Relaxed crystal structures

Ca3Ag2Zn2P4 (P-3m1), relaxed in r2SCAN+rVV10:
{"group": "P-3m1", "cell": {"a": 4.2, "c": 14.387}, "sites": [["Ca", "1a", 0, 0, 0], ["Ca", "2c", 0, 0, 0.2716], ["Ag", "2d", "1/3", "2/3", 0.1371], ["Zn", "2d", "1/3", "2/3", 0.5627], ["P", "2d", "1/3", "2/3", 0.3912], ["P", "2d", "1/3", "2/3", 0.865]]}

CaZnSn (P63/mmc), relaxed in r2SCAN+rVV10:
{"group": "P6_3/mmc", "cell": {"a": 4.526, "c": 8.326}, "sites": [["Ca", "2a", 0, 0, 0], ["Zn", "2c", "1/3", "2/3", 0.25], ["Sn", "2d", "1/3", "2/3", 0.75]]}

CaCo2P2 (I4/mmm), no spin, relaxed in r2SCAN+rVV10:
{"group": "I4/mmm", "cell": {"a": 3.774, "c": 9.538}, "sites": [["Ca", "2a", 0, 0, 0], ["Co", "4d", 0, 0.5, 0.25], ["P", "4e", 0, 0, 0.3719]]}

Ca2Cu6P5 (I4/mmm), relaxed in r2SCAN+rVV10:
{"group": "I4/mmm", "cell": {"a": 3.97, "c": 24.418}, "sites": [["Ca", "4e", 0, 0, 0.1491], ["Cu", "4d", 0, 0.5, 0.25], ["Cu", "8g", 0, 0.5, 0.0536], ["P", "2a", 0, 0, 0], ["P", "4e", 0, 0, 0.3024], ["P", "4e", 0, 0, 0.3945]]}

Ca4Cu3Zn2P5 (P63/mmc), relaxed in r2SCAN+rVV10:
{"group": "P6_3/mmc", "cell": {"a": 4.002, "c": 37.023}, "sites": [["Ca", "4e", 0, 0, 0.0915], ["Ca", "4e", 0, 0, 0.1971], ["Cu", "2c", "1/3", "2/3", 0.25], ["Cu", "4f", "1/3", "2/3", 0.6438], ["Zn", "4f", "1/3", "2/3", 0.0245], ["P", "2d", "1/3", "2/3", 0.75], ["P", "4f", "1/3", "2/3", 0.1442], ["P", "4f", "1/3", "2/3", 0.5434]]}

CaCu4P2 (P42/mnm), relaxed in r2SCAN+rVV10:
{"group": "P4_2/mnm", "cell": {"a": 7.227, "c": 3.755}, "sites": [["Ca", "2a", 0, 0, 0], ["Cu", "8i", 0.1634, 0.5836, 0], ["P", "4f", 0.2807, 0.2807, 0]]}

CaFe2P2 (I4/mmm), relaxed in r2SCAN+rVV10:
{"group": "I4/mmm", "cell": {"a": 3.788, "c": 10.92}, "sites": [["Ca", "2a", 0, 0, 0], ["Fe", "4d", 0, 0.5, 0.25], ["P", "4e", 0, 0, 0.3612]]}

CaFe2P2 (I4/mmm), no spin, relaxed in r2SCAN+rVV10:
{"group": "I4/mmm", "cell": {"a": 3.79, "c": 9.854}, "sites": [["Ca", "2a", 0, 0, 0], ["Fe", "4d", 0, 0.5, 0.25], ["P", "4e", 0, 0, 0.3583]]}

Ca5Ni9P7 (P-6), relaxed in r2SCAN+rVV10:
{"group": "P-6", "cell": {"a": 9.909, "c": 3.755}, "sites": [["Ca", "1a", 0, 0, 0], ["Ca", "1d", "1/3", "2/3", 0.5], ["Ca", "3j", 0.4257, 0.2035, 0], ["Ni", "3j", 0.1279, 0.7279, 0], ["Ni", "3k", 0.083, 0.3513, 0.5], ["Ni", "3k", 0.4826, 0.4506, 0.5], ["P", "1f", "2/3", "1/3", 0.5], ["P", "3j", 0.0902, 0.4824, 0], ["P", "3k", 0.2351, 0.254, 0.5]]}

Ca2Ni7P4 (Pmn21), relaxed in r2SCAN+rVV10:
{"group": "Pmn2_1", "cell": {"a": 3.655, "b": 9.097, "c": 10.257}, "sites": [["Ca", "2a", 0, 0.0606, 0], ["Ca", "2a", 0, 0.4381, 0.2161], ["Ni", "2a", 0, 0.0601, 0.6941], ["Ni", "2a", 0, 0.0946, 0.2993], ["Ni", "2a", 0, 0.3048, 0.7934], ["Ni", "2a", 0, 0.4155, 0.5216], ["Ni", "2a", 0, 0.6843, 0.4804], ["Ni", "2a", 0, 0.7285, 0.8866], ["Ni", "2a", 0, 0.7469, 0.121], ["P", "2a", 0, 0.181, 0.5028], ["P", "2a", 0, 0.4786, 0.9351], ["P", "2a", 0, 0.8129, 0.683], ["P", "2a", 0, 0.8431, 0.3105]]}
